Relaxed structures from a DFT study of O on N's site next to Sn on Ga's site in GaN (P63mc)

They can include metastable forms, forms that only their symmetry keeps from distorting, and reference structures, such as a clean host or a free molecule. Many lattices were held, and may come from another functional. Learned potentials proposed many of the starting structures, and made any amorphous part.

A supercell with the defect (77 Ga, 77 N, 1 O and 1 Sn atoms), relaxed in r2SCAN:
156
Lattice="11.1438 -2.7574 5.1846 -1.592 -8.2721 10.3692 6.3679 -5.5148 -10.3692" pbc="T T T"
N 7.951 -6.431 -8.414
Ga 6.359 -7.355 -7.784
N 6.361 -7.366 -5.836
N 9.562 -7.359 -5.827
N 12.732 -7.331 -5.781
N 4.792 -4.597 -5.815
Ga 6.363 -9.2 -5.184
Ga 9.541 -9.19 -5.165
Ga 7.96 -6.458 -5.218
Ga 4.779 -6.438 -5.188
Ga 11.135 -6.424 -5.164
N 7.96 -6.482 -3.28
N 6.363 -9.201 -3.232
N 9.552 -9.2 -3.22
N 12.735 -9.194 -3.231
N 15.916 -9.186 -3.23
N 4.776 -6.438 -3.237
N 11.14 -6.432 -3.214
N 3.184 -3.672 -3.237
N 6.395 -3.691 -3.2
Ga 8.032 -4.638 -2.732
Ga 4.771 -10.117 -2.595
Ga 7.959 -10.113 -2.588
Ga 11.147 -10.118 -2.591
Ga 14.326 -10.11 -2.594
Ga 6.366 -7.358 -2.61
Ga 9.557 -7.362 -2.572
Ga 12.74 -7.356 -2.593
Ga 15.925 -7.35 -2.585
Ga 4.763 -4.602 -2.599
O 8.675 -5.009 -0.999
N 6.378 -7.331 -0.652
N 4.655 -4.61 -0.654
N 6.357 -12.862 -0.638
N 4.778 -10.106 -0.642
N 7.954 -10.108 -0.636
N 11.172 -10.144 -0.64
N 14.337 -10.115 -0.641
N 9.61 -7.452 -0.624
N 3.181 -7.36 -0.639
N 12.759 -7.366 -0.641
N 11.263 -4.595 -0.626
N 3.164 -1.829 -0.631
Ga 11.153 -11.968 0.001
Ga 14.334 -11.95 0
Ga 4.769 -11.945 -0.001
Ga 7.942 -11.939 0.004
Ga 3.185 -9.192 0
Ga 6.369 -9.183 -0.007
Ga 9.581 -9.25 0.009
Ga 12.746 -9.2 0
Ga 8.025 -6.512 -0.018
Ga 4.763 -6.435 0.002
Ga 11.165 -6.445 -0.012
Ga 14.339 -6.434 -0.004
Sn 6.506 -3.756 0.001
Ga 3.126 -3.664 0.013
Ga 1.574 -0.911 0
N 6.368 -9.177 1.946
N 7.966 -6.419 1.93
N 11.148 -6.434 1.946
N 9.542 -3.692 1.931
N 9.535 -14.689 1.96
N 11.147 -11.952 1.954
N 14.328 -11.951 1.953
N 4.775 -11.943 1.953
N 7.952 -11.94 1.957
N 3.192 -9.188 1.953
N 9.559 -9.199 1.959
N 12.739 -9.193 1.954
N 1.593 -6.431 1.954
N 4.771 -6.422 1.955
N 3.157 -3.672 1.962
N 6.302 -3.638 2.132
Ga 6.364 -12.864 2.592
Ga 9.548 -12.855 2.59
Ga 12.738 -12.869 2.596
Ga 4.782 -10.104 2.592
Ga 7.959 -10.098 2.585
Ga 11.15 -10.115 2.596
Ga 14.328 -10.113 2.593
Ga 3.183 -7.353 2.593
Ga 9.558 -7.353 2.582
Ga 12.736 -7.354 2.59
Ga 6.367 -7.338 2.583
Ga 1.574 -4.594 2.597
Ga 4.724 -4.596 2.643
Ga 7.942 -4.587 2.608
Ga 11.147 -4.599 2.587
Ga 3.178 -1.834 2.593
Ga 6.345 -1.794 2.645
N 14.323 -15.625 4.54
N 6.377 -12.872 4.549
N 9.563 -12.867 4.538
N 12.741 -12.869 4.547
N 1.634 -10.113 4.545
N 4.794 -10.113 4.549
N 7.965 -10.098 4.532
N 11.147 -10.113 4.548
N 3.186 -7.353 4.546
N 9.537 -7.352 4.536
N 12.7 -7.353 4.542
N 6.367 -7.346 4.537
N 1.588 -4.594 4.549
N 11.132 -4.592 4.541
N 4.755 -4.605 4.585
N 7.959 -4.595 4.557
Ga 12.74 -14.701 5.199
Ga 4.788 -11.95 5.188
Ga 11.151 -11.951 5.188
Ga 7.982 -11.936 5.151
Ga 3.204 -9.189 5.186
Ga 6.379 -9.183 5.178
Ga 9.557 -9.188 5.18
Ga 12.734 -9.188 5.184
Ga 1.596 -6.43 5.187
Ga 4.774 -6.441 5.198
Ga 7.954 -6.432 5.187
Ga 11.12 -6.432 5.179
Ga 6.358 -3.672 5.181
Ga 9.546 -3.672 5.188
N 12.743 -14.704 7.149
N 8.003 -11.929 7.088
N 11.158 -11.95 7.137
N 3.184 -9.193 7.136
N 6.374 -9.191 7.13
N 9.558 -9.189 7.135
N 1.59 -6.435 7.139
N 4.777 -6.446 7.148
N 7.957 -6.435 7.138
N 11.131 -6.434 7.132
Ga 9.567 -12.867 7.794
Ga 12.747 -12.865 7.781
Ga 1.596 -10.111 7.785
Ga 4.779 -10.095 7.773
Ga 7.965 -10.11 7.759
Ga 11.148 -10.113 7.774
Ga -0.002 -7.351 7.779
Ga 3.18 -7.353 7.784
Ga 6.371 -7.356 7.782
Ga 9.547 -7.354 7.776
N 7.954 -10.137 9.717
N 11.154 -10.107 9.729
N 4.731 -9.998 9.716
N 6.384 -7.36 9.733
N 9.55 -7.365 9.729
N 3.165 -7.325 9.735
Ga 8.063 -11.97 10.351
Ga 11.209 -11.94 10.381
Ga 3.144 -9.153 10.381
Ga 6.369 -9.188 10.373
Ga 9.554 -9.202 10.365
N 11.152 -11.945 12.333
N 6.358 -9.196 12.327
N 9.543 -9.2 12.318
Ga 7.95 -10.119 12.955
